Relaxed crystal structures

Ca2(CN2)I2 (C2/m), relaxed in r2SCAN+rVV10:
{"group": "C2/m", "cell": {"a": 9.254, "b": 4.097, "c": 9.419, "beta": 95.85}, "sites": [["Ca", "4i", 0.3102, 0, 0.1617], ["C", "2a", 0, 0, 0], ["N", "4i", 0.1226, 0, 0.9613], ["I", "4i", 0.3729, 0, 0.6755]]}

CaC2 (I4/mmm), relaxed in r2SCAN+rVV10:
{"group": "I4/mmm", "cell": {"a": 3.841, "c": 6.377}, "sites": [["Ca", "2a", 0, 0, 0], ["C", "4e", 0, 0, 0.4018]]}

Ca3C3Cl2 (C2/m), relaxed in r2SCAN+rVV10:
{"group": "C2/m", "cell": {"a": 14.073, "b": 3.629, "c": 6.227, "beta": 110.19}, "sites": [["Ca", "2d", 0, 0.5, 0.5], ["Ca", "4i", 0.6322, 0, 0.112], ["C", "2a", 0, 0, 0], ["C", "4i", 0.0136, 0, 0.221], ["Cl", "4i", 0.7112, 0, 0.7321]]}

CaPb(CN2)2 (R-3m), relaxed in r2SCAN+rVV10:
{"group": "R-3m", "cell": {"a": 3.787, "c": 30.265}, "sites": [["Ca", "3a", 0, 0, 0], ["Pb", "3b", 0, 0, 0.5], ["N", "6c", 0, 0, 0.2941], ["C", "6c", 0, 0, 0.2535], ["N", "6c", 0, 0, 0.2129]]}

LiCa3CCl3 (Pm-3m), relaxed in r2SCAN+rVV10:
{"group": "Pm-3m", "cell": {"a": 5.448}, "sites": [["C", "1a", 0, 0, 0], ["Ca", "3d", 0.5, 0, 0], ["Cl", "3c", 0, 0.5, 0.5], ["Li", "1b", 0.5, 0.5, 0.5]]}

Ca3CCl2 (Immm), relaxed in r2SCAN+rVV10:
{"group": "Immm", "cell": {"a": 3.812, "b": 5.373, "c": 12.546}, "sites": [["C", "2a", 0, 0, 0], ["Ca", "2d", 0.5, 0, 0.5], ["Ca", "4j", 0.5, 0, 0.128], ["Cl", "4i", 0, 0, 0.3192]]}

Ca2(CN2)Te (C2/m), relaxed in r2SCAN+rVV10:
{"group": "C2/m", "cell": {"a": 9.017, "b": 4.109, "c": 6.794, "beta": 105.34}, "sites": [["Ca", "4i", 0.7555, 0, 0.2341], ["C", "2a", 0, 0, 0], ["N", "4i", 0.1408, 0, 0.0605], ["Te", "2d", 0, 0.5, 0.5]]}

Ca2(CN2)Te (C2/m), relaxed in r2SCAN:
{"group": "C2/m", "cell": {"a": 9.038, "b": 4.125, "c": 6.851, "beta": 105.4}, "sites": [["Ca", "4i", 0.756, 0, 0.2334], ["C", "2a", 0, 0, 0], ["N", "4i", 0.1405, 0, 0.0597], ["Te", "2d", 0, 0.5, 0.5]]}

Li2CaC3 (I4/mmm), relaxed in r2SCAN+rVV10:
{"group": "I4/mmm", "cell": {"a": 3.621, "c": 10.363}, "sites": [["Ca", "2a", 0, 0, 0], ["Li", "4d", 0, 0.5, 0.25], ["C", "2b", 0, 0, 0.5], ["C", "4e", 0, 0, 0.3721]]}

Ca3(CN2)Te2 (C2/m), relaxed in r2SCAN+rVV10:
{"group": "C2/m", "cell": {"a": 14.143, "b": 4.199, "c": 6.31, "beta": 103.93}, "sites": [["Ca", "2c", 0, 0, 0.5], ["Ca", "4i", 0.6661, 0, 0.2081], ["C", "2a", 0, 0, 0], ["N", "4i", 0.0649, 0, 0.1696], ["Te", "4i", 0.659, 0, 0.7051]]}

Ca2BCN (Cm), relaxed in r2SCAN+rVV10:
{"group": "Cm", "cell": {"a": 5.202, "b": 5.104, "c": 5.636, "beta": 107.95}, "sites": [["Ca", "2a", 0.717, 0, 0.325], ["Ca", "2a", 0.3669, 0, 0.7405], ["B", "2a", 0.0268, 0, 0.0129], ["C", "2a", 0.2018, 0, 0.2617], ["N", "2a", 0.8637, 0, 0.7678]]}

Ca2(CN2)Te (P2/m), relaxed in r2SCAN+rVV10:
{"group": "P2/m", "cell": {"a": 4.876, "b": 4.032, "c": 6.349, "beta": 106.5}, "sites": [["C", "1a", 0, 0, 0], ["N", "2m", 0.179, 0, 0.8974], ["Ca", "1c", 0, 0, 0.5], ["Ca", "1e", 0.5, 0.5, 0], ["Te", "1h", 0.5, 0.5, 0.5]]}

Ca3(CN2)Te2 (C2/m), relaxed in r2SCAN+rVV10:
{"group": "C2/m", "cell": {"a": 18.526, "b": 4.179, "c": 4.749, "beta": 93.27}, "sites": [["Ca", "2d", 0, 0.5, 0.5], ["Ca", "4i", 0.1646, 0, 0.2362], ["C", "2a", 0, 0, 0], ["N", "4i", 0.0352, 0, 0.2273], ["Te", "4i", 0.6625, 0, 0.7367]]}

Ca3(CN2)Te2 (C2/m), relaxed in r2SCAN:
{"group": "C2/m", "cell": {"a": 8.608, "b": 4.242, "c": 10.421, "beta": 96.68}, "sites": [["Ca", "2c", 0, 0, 0.5], ["Ca", "4i", 0.3117, 0, 0.1512], ["C", "2a", 0, 0, 0], ["N", "4i", 0.1264, 0, 0.9564], ["Te", "4i", 0.6466, 0, 0.3235]]}

Ca2CN (C2/m), relaxed in r2SCAN:
{"group": "C2/m", "cell": {"a": 13.192, "b": 3.693, "c": 5.964, "beta": 76.78}, "sites": [["Ca", "4i", 0.1504, 0, 0.4739], ["Ca", "4i", 0.6548, 0, 0.9581], ["N", "4i", 0.2657, 0, 0.7346], ["C", "4i", -0.006, 0, 0.1077]]}

Ca2CN (P-1), relaxed in r2SCAN:
{"group": "P-1", "cell": {"a": 7.059, "b": 3.634, "c": 6.28, "alpha": 90.05, "beta": 106.32, "gamma": 101.83}, "sites": [["Ca", "2i", 0.3283, 0.1804, 0.3487], ["Ca", "2i", 0.3022, 0.6713, 0.8717], ["N", "2i", 0.4871, 0.2462, 0.7446], ["C", "2i", 0.0339, 0.0726, 0.9241]]}
